Relaxed structures: amorphous La47Sc30Al23 oxynitride with 50% N

A learned potential made each cell by melting and quenching, and DFT then relaxed it at 0 K.

A cell of the glass, with its volume free (Al10La21N27O27Sc14), relaxed in r2SCAN+rVV10:
99
Lattice="11.4524 0 0 0 11.4524 0 0 0 11.4524" pbc="T T T"
N 9.112 2.566 0.012
Al 2.432 2.448 0.305
Al 2.954 5.112 0.288
O 6.477 0.221 0.43
La 6.371 3.722 0.469
N 0.678 2.033 0.726
O 10.054 7.005 0.826
Sc 1.136 6.968 0.92
Sc 8.001 7.025 1.091
O 10.26 11.113 1.092
O 3.444 1.221 1.183
N 3.183 6.726 1.204
La 10.856 4.073 1.26
La 5.409 9.82 1.287
O 3.103 3.772 1.495
La 1.712 11.149 1.511
La 8.137 1.009 1.791
O 6.104 7.648 1.811
O 0.451 8.931 1.945
N 6.881 2.767 2.722
O 0.506 6.002 2.656
O 3.525 9.897 2.689
N 8.182 6.05 2.927
Sc 10.494 10.223 3.039
La 4.308 5.957 3.071
Sc 3.308 2.507 3.163
Sc 10.116 6.826 3.238
N 10.134 3.612 3.523
Sc 8.146 4.136 3.673
O 6.161 10.262 3.72
O 9.153 0.198 3.775
N 9.407 8.722 3.872
N 0.857 11.073 3.9
La 7.077 7.934 4.045
La 1.746 8.601 4.016
Al 4.432 10.556 4.092
O 1.702 2.603 4.327
N 3.978 0.903 4.431
Sc 5.92 2.229 4.483
N 4.392 3.851 4.505
La 10.933 1.684 4.551
O 2.755 6.587 4.637
La 0.908 5.013 4.702
Al 2.291 0.141 5.04
N 10.65 6.371 5.236
Sc 7.882 10.914 5.265
N 5.648 6.655 5.525
N 3.394 9.882 5.48
N 7.121 3.722 5.634
Al 5.629 4.793 5.746
N 6.666 0.86 5.971
La 9.891 8.374 6.279
O 7.326 9.108 6.29
La 2.973 2.982 6.434
O 0.913 8.708 6.401
O 10.937 2.673 6.649
La 9.41 4.7 6.608
Sc 4.834 0.173 6.746
O 9.344 11.077 6.751
N 2.009 0.322 6.925
La 3.646 6.847 6.882
Al 2.193 9.856 6.923
Al 6.644 7.484 6.969
N 8.251 6.692 7.2
Sc 6.746 2.43 7.329
O 4.747 4.695 7.327
O 1.911 5.124 7.386
N 4.67 1.986 7.601
Sc 10.011 1.233 7.787
O 8.643 2.671 8.204
N 2.801 8.97 8.401
La 0.641 7.19 8.491
N 5.595 7.758 8.472
N 5.567 10.761 8.48
N 10.533 5.475 8.64
La 7.769 10.034 8.683
O 10.087 8.492 8.913
Al 4.605 9.268 8.886
Sc 1.776 0.742 8.988
Sc 4.562 3.628 9.107
O 11.435 1.517 9.21
La 0.67 3.912 9.232
La 8.655 6.523 9.43
O 8.92 0.463 9.591
N 6.408 2.658 9.778
Al 8.201 2.146 9.888
N 2.844 2.349 9.897
La 4.903 0.714 10.235
Al 2.373 9.327 10.181
O 1.445 10.837 10.468
O 1.107 8.165 10.637
N 4.491 4.861 10.744
N 4.131 9.484 10.75
La 5.171 7.04 10.861
O 7.975 8.581 11.023
Sc 10.644 1.145 11.105
N 1.188 5.151 11.188
La 10.348 9.092 11.233
O 7.237 5.73 11.292

A cell of the glass, with its volume free (Al11La21N27O27Sc13), relaxed in r2SCAN+rVV10:
99
Lattice="11.4535 0 0 0 11.4535 0 0 0 11.4535" pbc="T T T"
Al 6.594 9.838 0.119
La 0.783 1.7 0.281
N 2.035 11.253 0.45
N 5.888 0.067 0.467
N 8.398 9.885 0.48
N 8.16 6.384 0.588
Sc 9.473 8.152 0.64
O 6 3.213 0.895
N 11.389 8.871 0.915
Al 6.423 6.672 1.169
N 5.658 8.561 1.302
La 8.885 0.48 1.497
Al 0.888 10.284 1.521
N 1.149 6.524 1.641
La 3.995 11.256 1.87
O 11.16 0.101 2.062
O 1.778 2.733 2.107
O 9.344 4.007 2.065
La 3.509 6.845 2.134
La 0.293 4.495 2.414
O 3.942 4.538 2.383
Sc 8.674 5.934 2.53
Sc 5.802 3.773 2.719
O 9.343 7.867 2.823
Sc 0.178 7.987 2.847
N 6.643 5.93 2.907
La 7.098 9.153 3.048
N 1.759 9.548 3.04
O 4.609 1.922 3.241
O 7.858 11.319 3.54
Sc 2.964 3.076 3.706
O 7.17 2.796 3.935
N 4.851 10.354 4.02
Sc 6.201 0.991 4.094
O 10.169 5.479 4.115
Sc 9.023 3.622 4.267
La 0.363 0.018 4.407
N 3.741 7.1 4.405
N 1.488 4.558 4.457
Sc 3.16 9.139 4.544
N 10.397 2.208 4.633
N 1.842 1.704 5.079
O 11.21 7.831 5.094
Al 2.877 5.653 5.233
La 5.801 6.018 5.157
Al 0.523 2.988 5.264
O 4.207 4.404 5.329
O 6.927 8.69 5.404
Al 5.7 10.163 5.645
Sc 0.253 5.768 5.692
La 8.999 7.195 5.704
O 8.348 4.795 5.939
O 2.026 10.153 5.918
N 6.114 0.5 6.065
La 8.638 0.576 6.231
La 3.499 0.657 6.377
O 10.679 10.834 6.6
O 0.095 3.918 6.723
N 1.996 6.451 6.672
La 0.694 8.693 7.074
N 4.956 9.405 7.124
Al 6.471 8.342 7.203
O 10.385 6.349 7.38
N 5.96 6.592 7.509
O 9.716 2.143 7.622
Sc 9.451 4.169 7.626
O 3.364 2.636 7.663
O 8.174 8.413 7.748
La 5.575 3.828 7.957
La 0.338 0.827 8.159
La 3.746 7.283 8.311
N 7.979 0.074 8.504
La 1.676 4.396 8.479
N 3.017 0.126 8.78
La 5.657 11.054 8.83
N 7.854 3.965 8.973
O 3.887 5.073 9.017
O 0.498 10.048 9.053
Al 10.764 6.372 9.152
Sc 8.678 1.734 9.314
Al 3.404 1.849 9.302
O 1.043 6.65 9.379
La 9.452 9.894 9.415
O 10.596 4.618 9.467
La 7.398 6.843 9.564
N 5.156 2.224 9.841
N 6.076 8.929 9.996
O 10.462 0.939 10.065
N 9.818 7.569 10.086
Sc 2.247 10.262 10.132
N 2.122 2.811 10.228
N 3.003 8.38 10.735
La 8.837 4.249 11.128
Al 4.79 8.09 11.096
Sc 1.076 7.565 11.243
Al 6.212 1.779 11.301
O 8.022 1.938 11.263
La 4.035 4.148 11.297
N 5.18 6.267 11.346

A cell of the glass, with its volume free (Al10La21N27O27Sc14), relaxed in r2SCAN+rVV10:
99
Lattice="11.4767 0 0 0 11.4767 0 0 0 11.4767" pbc="T T T"
La 3.668 3.042 0.013
O 4.166 7.901 0.145
La 1.412 9.883 0.129
N 7.395 2.935 0.252
O 5.638 10.55 0.317
Al 4.077 11.342 0.633
N 6.867 7.943 0.65
O 9.174 0.182 0.819
N 0.155 5.722 0.932
N 1.498 2.825 1.196
La 2.538 6.312 1.211
La 6.865 0.931 1.353
Al 11.047 7.377 1.371
O 4.532 1.313 1.536
N 10.222 3.2 1.479
La 8.573 9.438 1.608
Sc 5.244 8.869 1.805
Al 0.378 4.171 1.925
O 4.06 4.412 1.931
O 3.509 10.216 1.869
La 6.463 4.463 1.981
N 1.041 8.275 2.139
La 11.466 0.978 2.175
O 9.802 7.616 2.658
O 6.386 10.229 2.914
Sc 9.029 3.03 3.139
O 3.952 7.743 3.131
O 7.004 2.282 3.267
Sc 2.502 9.384 3.35
Sc 3.259 3.905 3.639
N 1.359 4.757 3.551
Sc 11.115 9.15 3.646
N 0.901 10.803 3.593
O 6.611 7.45 3.738
N 8.259 4.733 3.949
Sc 8.539 6.678 4.058
N 9.183 10.031 4.124
La 4.753 0.421 4.233
N 10.348 1.808 4.181
Al 4.982 6.969 4.38
Sc 7.267 9.319 4.525
N 4.589 5.154 4.71
O 2.903 2.249 4.844
Sc 9.37 0.329 5.192
La 0.555 3.077 5.248
N 3.417 10.184 5.156
La 1.482 6.509 5.283
N 0.345 8.592 5.491
La 6.904 3.504 5.648
N 8.639 7.512 5.952
La 1.321 11.017 5.959
O 5.408 1.614 6.077
N 6.303 10.101 6.054
N 4.704 7.516 6.216
O 8.167 1.496 6.279
Al 4.547 9.453 6.43
O 0.042 5.055 6.508
Al 4.424 5.647 6.503
Sc 10.063 8.969 6.46
O 10.158 10.982 6.968
La 3.686 2.452 7.248
O 2.786 5.616 7.191
N 0.729 1.988 7.338
O 5.323 4.429 7.44
O 8.263 4.066 7.504
La 6.816 8.004 7.507
La 9.643 5.92 7.605
O 2.774 0.24 7.796
La 6.771 0.267 7.757
La 9.873 2.304 7.86
O 10.134 8.316 8.427
N 4.704 9.715 8.389
La 1.3 4.518 8.75
O 5.009 1.256 8.92
Al 3.931 11.268 9.047
Sc 1.413 0.945 9.119
La 3.307 7.447 9.076
O 8.684 1.135 9.408
N 7.671 9.602 9.4
O 11.279 6.101 9.458
N 5.918 7.203 9.504
La 6.805 4.365 9.564
La 9.722 10.556 9.64
N 1.368 8.674 9.743
N 2.108 2.634 9.828
Al 11.244 7.826 9.777
N 8.566 5.771 9.915
N 10.711 3.311 10.049
Sc 5.808 9.326 10.169
O 2.806 5.559 10.392
Sc 8.201 7.652 10.453
N 3.041 11.355 10.643
O 0.127 0.734 10.836
Sc 10.234 5.064 10.987
Al 0.645 2.534 11.051
Al 5.594 6.857 11.249
Sc 9.275 2.157 11.272
N 10.202 8.332 11.343
O 5.576 5.144 11.452

A cell of the glass, with its volume free (Al10La22N27O27Sc13), relaxed in r2SCAN+rVV10:
99
Lattice="11.4082 0 0 0 11.4082 0 0 0 11.4082" pbc="T T T"
La 10.381 1.044 0.127
O 8.434 2.236 0.237
Al 4.881 3.329 0.33
La 2.248 6.248 0.348
O 4.912 10.825 0.392
La 6.212 6.593 0.468
Al 9.872 6.293 0.612
Sc 3.171 9.583 0.596
Sc 0.065 8.885 0.701
O 1.514 10.834 0.717
O 1.125 4.247 0.812
La 6.838 0.66 0.897
Al 1.626 2.597 0.915
N 3.446 2.47 1.123
N 0.016 6.739 1.479
O 6.163 3.075 1.554
N 7.877 10.081 1.63
N 8.457 6.094 1.831
O 0.41 1.758 1.992
La 8.565 3.756 2.103
O 2.852 6.688 2.539
N 3.385 9.749 2.733
N 5.838 7.005 2.761
Sc 1.278 11.279 2.807
La 5.798 9.304 2.909
O 8.962 1.492 3.038
N 0.207 9.296 2.991
La 4.505 2.344 3.303
Sc 10.731 7.401 3.302
La 1.298 4.782 3.356
Al 10.712 1.919 3.506
Al 4.304 6.372 3.49
La 9.315 10.405 3.493
Sc 7.653 6.485 3.664
Sc 2.193 8.337 3.804
N 2.722 1.123 3.878
N 10.682 3.693 3.901
O 4.24 4.656 3.902
Al 3.509 10.912 4.229
N 8.99 8.049 4.25
O 5.303 11.325 4.337
N 11.282 0.444 4.404
O 7.715 4.488 4.535
N 0.644 6.633 4.733
O 3.718 7.374 4.867
La 7.611 2.015 5.305
N 2.385 9.967 5.362
O 8.18 10.808 5.635
Al 4.215 4.368 5.683
N 6.261 8.543 5.675
O 2.479 4.085 5.765
La 10.051 4.764 5.932
La 11.406 9.842 5.887
La 1.603 1.728 5.99
Sc 6.221 10.518 5.985
Sc 8.272 8.258 6.117
N 5.393 3.002 6.249
Al 4.811 7.601 6.258
O 8.205 6.298 6.625
Sc 6.768 4.886 6.673
N 4.876 5.788 6.705
La 1.599 6.095 6.87
N 8.74 2.705 7.044
Al 2.863 10.024 7.136
O 11.062 0.47 7.395
N 0.213 3.471 7.366
N 3.101 0.466 7.639
O 4.105 8.7 7.572
Sc 4.903 1.509 7.726
Al 10.422 2.159 7.675
N 6.315 0.09 7.771
N 9.464 8.901 7.789
N 1.335 9.081 7.943
La 8.796 11.057 8.219
N 11.02 6.246 8.346
N 6.876 4.911 8.786
La 4.545 4.756 8.952
La 8.584 6.571 9.013
Sc 11.095 8.183 9.057
O 2.583 6.068 9.192
Sc 2.809 8.165 9.337
O 10.065 1.982 9.414
La 0.973 10.994 9.422
La 7.735 2.868 9.46
La 0.127 4.28 9.635
La 5.62 9.771 9.581
O 3.263 10.145 9.878
N 5.175 2.497 9.968
O 7.14 8.14 10.305
O 7.575 11.012 10.338
La 3.449 1.002 10.597
N 10.42 10.303 10.58
O 1.212 1.947 10.702
O 9.552 4.968 10.803
N 1.445 8.328 10.812
O 9.832 7.747 10.939
O 4.273 7.961 11.078
Sc 8.554 9.407 11.192
O 4.589 5.022 11.366

A cell of the glass, with its volume free (Al11La21N27O27Sc13), relaxed in r2SCAN+rVV10:
99
Lattice="11.4382 0 0 0 11.4382 0 0 0 11.4382" pbc="T T T"
La 1.341 9.934 -0.001
O 9.104 3.572 0.203
O 6.422 6.379 0.264
N 2.873 7.974 0.538
N 2.478 2.966 0.629
Al 10.747 7.424 0.824
N 9.026 6.704 0.929
N 3.407 11.401 0.852
O 7.693 0.65 0.997
N 0.597 5.903 1.269
O 0.119 0.121 1.392
Sc 7.652 2.627 1.36
La 4.554 9.489 1.513
N 5.791 3.242 1.731
Al 7.364 6.721 1.725
La 8.837 9.911 1.934
Sc 1.628 4.15 1.954
O 6.975 8.452 1.98
N 11.057 8.793 2.07
La 9.869 4.874 2.392
La 2.09 1.217 2.499
O 0.036 3.135 2.529
La 1.956 7.68 2.911
O 8.483 2.754 3.216
O 7.185 5.867 3.239
N 2.275 9.979 3.155
Sc 0.185 10.36 3.333
La 4.871 4.74 3.402
O 9.423 11.361 3.573
O 2.597 3.902 3.752
La 6.175 1.436 3.968
N 4.1 7.056 4.015
O 5.294 10.222 4.02
Sc 10.243 1.841 4.063
O 3.789 0.932 4.286
O 10.216 6.196 4.31
Al 3.551 10.591 4.294
O 0.647 0.877 4.387
La 6.367 7.994 4.383
La 0.847 5.117 4.975
O 10.435 3.615 5.062
N 5.466 3.362 5.177
La 8.233 4.532 5.228
O 8.465 8.695 5.237
N 11.079 9.863 5.328
Sc 10.451 7.902 5.443
Sc 9.121 10.593 5.476
O 1.064 7.305 5.624
O 7.112 0.221 5.829
La 3.132 2.509 5.926
Al 0.231 0.064 5.986
O 3.382 10.125 5.968
N 10.016 0.969 6.218
La 3.457 7.69 6.23
Sc 5.436 10.594 6.436
N 7.814 6.188 6.732
N 5.735 8.634 6.722
N 1.379 4.587 7.124
N 1.458 0.474 7.281
N 8.164 3.035 7.316
La 10.791 3.065 7.325
Sc 7.632 8.294 7.295
Sc 8.248 0.983 7.374
O 10.148 7.654 7.533
La 5.947 4.429 7.571
Al 2.84 10.631 7.637
O 8.637 10.111 7.782
O 4.036 6.048 7.86
N 4.488 0.158 7.984
N 3.79 3.253 8.111
Al 9.05 6.285 8.118
Al 2.799 4.788 8.335
La 0.882 7.216 8.326
N 2.572 8.969 8.471
Al 3.814 1.603 8.84
Al 0.741 0.716 8.964
N 9.787 4.946 9.128
N 8.16 7.464 9.344
Sc 9.766 9.222 9.265
Sc 8.439 3.174 9.358
O 8.136 1.129 9.473
N 11.075 2.107 9.515
La 4.234 7.852 9.654
O 11.247 10.757 9.675
O 2.32 0.962 9.79
N 6.787 4.237 9.824
N 2.177 5.649 9.908
La 6.236 0.12 10.403
O 4.654 1.88 10.41
La 0.186 4.148 10.507
Sc 8.214 5.617 10.639
N 0.105 7.802 10.59
N 5.666 9.363 10.78
Sc 7.349 8.329 10.993
O 8.803 9.841 10.961
La 9.934 0.797 11.14
La 4.901 4.19 11.221
Al 3.164 1.448 11.292
Al 1.632 6.772 11.279

A cell of the glass, with its volume free (Al10La21N27O27Sc14), relaxed in r2SCAN+rVV10:
99
Lattice="11.3678 0 0 0 11.3678 0 0 0 11.3678" pbc="T T T"
N 7.162 7.259 0.24
Al 4.349 10.636 0.239
N 4.827 1.156 0.257
Sc 6.812 2.182 0.292
La 0.562 9.005 0.53
N 2.067 6.969 0.612
Sc 9.626 0.543 0.871
N 6.848 4.127 0.932
O 10.352 7.352 0.992
La 0.365 5.273 1.088
La 4.073 4.258 1.165
Sc 7.056 10.304 1.2
Al 8.649 7.625 1.388
Al 6.766 5.87 1.549
N 4.994 9.727 1.717
N 7.621 0.922 1.93
O 10.543 10.383 1.918
La 8.805 3.512 2.304
N 5.135 6.208 2.336
Sc 4.615 1.005 2.449
O 8.342 6.062 2.384
O 10.543 1.645 2.527
N 8.035 9.026 2.47
Sc 0.686 0.1 2.767
N 2.56 0.981 2.825
N 2.17 4.614 2.779
La 2.869 7.081 2.827
O 1.582 9.267 2.92
N 4.665 2.954 3.096
O 10.655 4.597 3.244
Sc 9.361 10.125 3.582
La 6.114 8.242 3.67
Sc 2.713 2.766 3.936
Sc 7.19 1.043 3.97
Al 0.877 4.823 4.099
N 5.299 0.207 4.361
La 3.127 10.393 4.519
La 5.81 4.416 4.569
La 9.513 6.248 4.631
N 0.9 6.631 4.573
Sc 0.482 8.645 4.554
N 8.04 2.96 4.728
N 0.143 11.049 4.654
O 7.239 6.185 4.84
O 9.847 8.579 4.777
La 10.49 1.943 4.904
O 3.934 8.268 4.874
N 8.423 11.213 5.088
N 0.991 3.394 5.252
Al 4.838 0.995 5.918
O 3.465 2.172 5.918
O 6.788 8.471 5.942
O 4.844 5.718 6.361
La 2.676 6.782 6.366
Al 0.302 10.653 6.447
O 9.826 4.545 6.492
N 1.307 9.025 6.485
Sc 8.607 9.295 6.499
Al 8.351 3.513 6.568
Sc 7.748 0.721 6.839
Sc 6.993 6.581 6.828
O 6.032 1.82 6.9
N 3.889 11.129 7.031
O 1.031 0.727 7.272
Al 2.748 1.219 7.308
O 7.101 4.562 7.274
N 9.079 7.228 7.285
La 5.224 9.11 7.392
La 0.671 3.617 7.504
N 10.293 10.046 7.487
N 9.032 2.105 7.731
O 2.571 4.807 7.783
Sc 11.074 8.141 7.782
Al 9.801 5.651 7.959
O 0.204 6.055 8.03
N 7.371 10.451 8.004
La 4.662 3.983 8.094
O 3.352 7.865 8.575
O 6.432 7.444 8.704
La 2.309 9.91 8.812
N 3.162 1.918 8.932
La 9.838 0.067 9.223
La 5.404 0.779 9.169
Al 8.653 2.947 9.39
N 9.315 4.655 9.412
O 0.642 8.475 9.547
O 6.803 2.821 9.652
La 2.046 6.157 9.715
Sc 7.331 9.194 9.737
La 7.177 5.447 9.969
N 5.347 9.881 10.143
O 4.539 5.347 10.161
O 0.043 0.414 11
La 2.092 1.643 11.045
O 8.952 2.087 10.96
O 1.651 3.999 11.023
N 8.487 10.415 10.96
La 4.775 7.698 11.125
O 2.643 10.459 11.094
